Relaxed point defects in FeCo2Pd3 (P4/mmm)

Each is one defect in a periodic cell, named by the atoms that it adds and removes. Nearby atoms may have rearranged, and its site needn't be the most stable one. Unless it was free, the lattice is the bulk crystal's, which may come from another functional.

One Fe vacancy (Co24Fe11Pd36, net moment 89 μB), relaxed in r2SCAN:
71
Lattice="-8.4302 5.6202 0 -8.4302 -5.6202 0 11.2403 0 10.0223" pbc="T T T"
Fe -11.241 -2.811 -0.001
Fe -8.43 -2.786 0
Fe -5.62 -2.811 0.001
Fe -14.02 0 0.002
Fe -11.23 0 -0.001
Fe -8.43 0 0
Fe -5.63 0 0.001
Fe -11.241 2.811 -0.001
Fe -8.43 2.786 0
Fe -5.62 2.811 0.001
Co -7.061 -4.249 1.329
Co -1.369 -1.37 1.328
Co -1.369 1.37 1.328
Co -7.061 4.249 1.329
Co -12.646 -1.407 1.406
Co -9.834 -1.415 1.405
Co -7.03 -1.417 1.405
Co -4.21 -1.408 1.404
Co -12.646 1.407 1.406
Co -9.834 1.415 1.405
Co -7.03 1.417 1.405
Co -4.21 1.408 1.404
Pd -8.432 -2.839 3.039
Pd -5.639 -2.834 3.032
Pd -2.788 -2.788 3.034
Pd -5.619 0 3.044
Pd -2.783 0 3.03
Pd 0 0 3.046
Pd 2.785 0 3.035
Pd -8.432 2.839 3.039
Pd -5.639 2.834 3.032
Pd -2.788 2.788 3.034
Pd -11.241 0 3.057
Pd -8.431 0 3.051
Pd -4.217 -4.209 5.005
Pd -1.404 -4.209 5.017
Pd -7.026 -1.407 4.999
Pd -4.214 -1.404 4.993
Pd -1.406 -1.404 5.029
Pd 1.406 -1.407 5.023
Pd -7.026 1.407 4.999
Pd -4.214 1.404 4.993
Pd -1.406 1.404 5.029
Pd 1.406 1.407 5.023
Pd -4.217 4.209 5.005
Pd -1.404 4.209 5.017
Pd -2.832 -2.788 6.988
Pd 0.019 -2.834 6.99
Pd 2.812 -2.839 6.983
Pd -8.405 0 6.988
Pd -5.62 0 6.976
Pd -2.837 0 6.992
Pd -0.001 0 6.978
Pd 2.81 0 6.971
Pd 5.621 0 6.965
Pd -2.832 2.788 6.988
Pd 0.019 2.834 6.99
Pd 2.812 2.839 6.983
Co -1.41 -1.408 8.619
Co 1.41 -1.417 8.618
Co 4.214 -1.415 8.617
Co 7.026 -1.407 8.617
Co -1.41 1.408 8.619
Co 1.41 1.417 8.618
Co 4.214 1.415 8.617
Co 7.026 1.407 8.617
Co 1.441 -4.249 8.693
Co -4.252 -1.37 8.695
Co -4.252 1.37 8.695
Co 1.441 4.249 8.693
Fe 8.4 0 10.02
